Relaxed structures from a DFT study of N on O's site in amorphous In-Ga oxide (In:Ga = 2:1)

They can include metastable forms and reference structures, such as a clean host or a free molecule. Learned potentials proposed many of the starting structures, and made any amorphous part.

A periodic cell (Ga24In48NO107, charge -1), relaxed in HSE06:
180
Lattice="13.2038 0 0 0 13.2038 0 0 0 13.2038" pbc="T T T"
O 11.977 0.457 0.05
In 2.348 1.556 0.093
In 4.028 5.585 0.124
O 0.077 5.695 0.112
In 7.275 9.124 0.16
O 8.422 7.506 0.325
In 5.439 2.509 0.384
In 7.646 5.476 0.356
O 8.824 0.655 0.473
O 9.98 5.523 0.523
Ga 4.711 10.867 0.581
O 2.909 10.409 0.703
O 5.726 4.468 0.809
In 12.429 10.19 0.845
Ga 12.228 2.053 0.963
O 8.304 3.534 1.122
Ga 1.919 11.925 1.137
In 10.426 12.646 1.106
In 10.365 7.45 1.17
O 12.231 8.202 1.151
O 3.462 2.828 1.288
Ga 2.792 8.638 1.272
O 6.127 1.002 1.643
O 2.711 0.157 2.035
In 0.157 6.519 1.971
O 6.672 6.49 2.078
O 0.539 11.281 2.086
In 10.04 4.212 2.209
O 3.752 5.468 2.212
O 11.007 10.938 2.242
O 7.323 9.375 2.328
O 4.216 8.453 2.41
O 5.117 11.205 2.353
O 11.751 0.593 2.512
O 11.882 3.134 2.53
O 1.499 8.11 2.527
In 8.001 1.132 2.611
Ga 2.761 3.793 2.71
Ga 5.592 5.147 2.749
O 11.467 5.994 2.673
O 8.831 12.451 2.657
In 4.796 13.132 2.907
O 1.328 5.059 3.028
Ga 7.895 7.469 3.028
O 9.616 8.227 2.999
In 9.083 10.423 2.977
O 1.46 2.442 3.289
O 9.433 2.359 3.457
O 8.858 5.644 3.479
O 6.695 3.948 3.643
In 12.44 12.08 3.597
In 5.56 9.585 3.708
Ga 2.072 0.819 3.757
In 3.34 7.149 3.787
Ga 11.041 1.593 3.918
In 0.031 3.799 4.077
O 6.343 0.64 4.24
O 3.894 3.228 4.161
In 0.774 9.034 4.348
O 4.818 5.774 4.464
In 10.609 6.551 4.519
O 3.55 0.083 4.593
O 7.103 8.016 4.631
O 12.493 10.381 4.696
O 0.821 13.131 4.783
In 5.797 2.547 4.862
Ga 8.033 4.621 4.918
O 9.651 10.428 4.979
O 6.693 10.956 5.044
O 11.234 13.169 5.028
O 12.254 7.867 5.086
O 1.807 7.359 5.176
O 12.047 2.448 5.287
O 12.174 5.163 5.259
N 4.583 8.44 5.296
O 2.214 10.215 5.262
Ga 11.165 9.336 5.577
Ga 5.712 6.95 5.66
Ga 6.841 12.686 5.665
In 3.587 4.423 5.847
O 7.595 3.018 5.901
O 9.603 5.111 5.853
O 8.454 0.332 5.975
In 7.952 9.46 5.953
O 1.559 4.407 6.064
O 9.748 7.991 6.072
O 7.1 5.774 6.2
In 0.35 6.351 6.249
In 2.435 12.139 6.16
Ga 3.271 9.141 6.417
In 9.99 12.155 6.373
In 12.716 0.709 6.46
O 4.905 2.908 6.787
In 11.098 3.941 6.762
O 4.634 5.8 7.042
Ga 8.379 1.86 7.162
O 11.224 10.283 7.183
O 5.96 13.151 7.258
O 3.018 0.596 7.428
O 3.488 10.736 7.425
O 8.49 11.046 7.365
In 8.851 6.584 7.46
O 0.744 12.371 7.5
O 10.145 2.288 7.568
Ga 4.675 1.229 7.689
O 0.538 1.974 7.788
Ga 1.105 3.711 7.795
In 6.202 4.512 7.831
O 2.74 8.045 7.835
O 7.672 8.455 7.811
O 12.752 4.662 7.907
O 11.308 12.976 7.883
O 13.182 7.309 8.025
O 10.184 5.103 8.377
In 9.713 9.596 8.501
O 7.485 3.07 8.553
In 12.536 11.274 8.603
O 8.325 0.59 8.708
O 2.563 4.351 8.707
In 3.72 6.35 8.819
In 7.256 11.946 8.851
In 1.556 0.522 9.001
O 7.497 5.803 8.965
Ga 1.299 8.139 9.024
O 10.098 7.674 9.149
O 5.778 10.45 9.149
Ga 3.963 10.734 9.159
In 10.374 1.115 9.343
In 11.843 6.087 9.259
Ga 6.817 8.877 9.447
O 4.892 1.732 9.493
O 0.645 9.78 9.548
O 5.064 4.861 9.736
O 5.3 7.672 9.696
In 8.873 4.464 9.894
O 8.279 10.309 9.931
O 11.146 10.355 9.908
O 3.129 12.346 9.914
In 7.11 1.736 10.087
In 3.552 3.379 10.349
O 2.399 7.13 10.264
O 0.145 12.404 10.366
O 1.807 2.043 10.462
O 12.085 1.547 10.558
O 9.182 2.539 10.634
Ga 6.384 6.175 10.611
O 6.549 12.913 10.643
O 12.923 7.166 10.702
O 3.289 9.895 10.66
O 12.972 4.426 10.903
Ga 9.441 7.471 10.937
O 7.619 7.826 10.853
O 10.173 12.876 10.875
O 10.297 5.779 10.975
In 4.509 0.141 11.067
In 12.306 9.068 11.092
Ga 0.186 2.654 11.175
In 1.645 11.125 11.193
In 9.663 10.857 11.437
O 7.547 4.954 11.533
In 4.122 8.209 11.493
Ga 11.928 13.065 11.519
In 1.237 5.967 11.625
O 2.847 4.642 11.913
O 10.371 8.693 11.966
O 4.048 1.904 12.067
O 6.909 1.844 12.191
O 5.366 6.64 12.16
O 0.487 9.894 12.4
In 11.55 4.934 12.454
In 9.001 2.486 12.694
O 11.244 11.328 12.723
O 1.966 12.733 12.695
O 5.353 9.461 12.835
In 7.152 12.886 12.778
O 8.122 11.013 12.921
O 5.085 12.435 12.919
O 0.534 2.477 13.068
O 2.812 7.435 13.085
O 10.97 3.064 13.189
